Computed properties of Sr4N2HI (R-3m)

Sr4N2HI was derived from Ba4N2HI (R-3m; itself a constructed crystal) by replacing Ba by Sr.

How was it computed?
The geometry is from r2SCAN (our DFT code, 500 eV cutoff) under symmetry constraints. Values from the hybrid HSE06 (our DFT code) and PBEsol (our DFT code) follow a separate relaxation.

Computing times, on virtual CPUs of a shared AMD EPYC server
Method | k-points | One run
r2SCAN (our DFT code) | 7×7×7 | 54 s on 1 CPU
PBEsol (our DFT code) | 7×7×7 | 37 s on 1 CPU
HSE06 (our DFT code) | 4×4×4 | 50 s on 2 CPUs
PBE0+SOC (our DFT code) | 4×4×4 | 2.2 min on 8 CPUs
One run is the wall time to compute the 8-atom cell from scratch, at fixed geometry with those k-points, plus any analysis of its bands, orbitals and charges, which differs between methods. Semilocal runs correct the energies, forces and stresses of HSE06 (our DFT code) and PBE0+SOC (our DFT code) for a coarse k-mesh, and a single run's time leaves them out.

Spin-orbit coupling is left out of the properties listed below, though the crystal holds I. The formation energy's elemental references include the I2 molecule. The HSE06 k-mesh is coarse, which can put its gap about 0.05 eV off.

Where are the atoms?
{"space_group": "R-3m (No. 166, hexagonal axes)", "abc_angstrom": [3.922, 3.922, 42.11], "angles": [90, 90, 120], "sites": [["H", "3a", 0, 0, 0], ["N", "6c", 0, 0, 0.2598], ["I", "3b", 0, 0, 0.5], ["Sr", "6c", 0, 0, 0.1051], ["Sr", "6c", 0, 0, 0.3752]]}

What is known of its stability?
At 0 K, r2SCAN finds no imaginary vibration at the zone centre.

What does the calculation predict?
Band gap (eV): r2SCAN gives 2.28, HSE06 gives 2.90, PBEsol gives 1.90
Formation energy (eV/atom): r2SCAN gives −1.056, HSE06 gives −0.883, PBEsol gives −0.964
Volume per atom (Å³): r2SCAN gives 23.37, HSE06 gives 23.30, PBEsol gives 22.57
Mean static permittivity: r2SCAN gives 16.4, PBEsol gives 18.4
Bulk modulus (GPa): HSE06 gives 44, PBEsol gives 45

In r2SCAN the valence edge is mainly N p. mBJ in the program VASP has no result, as it failed a test of convergence.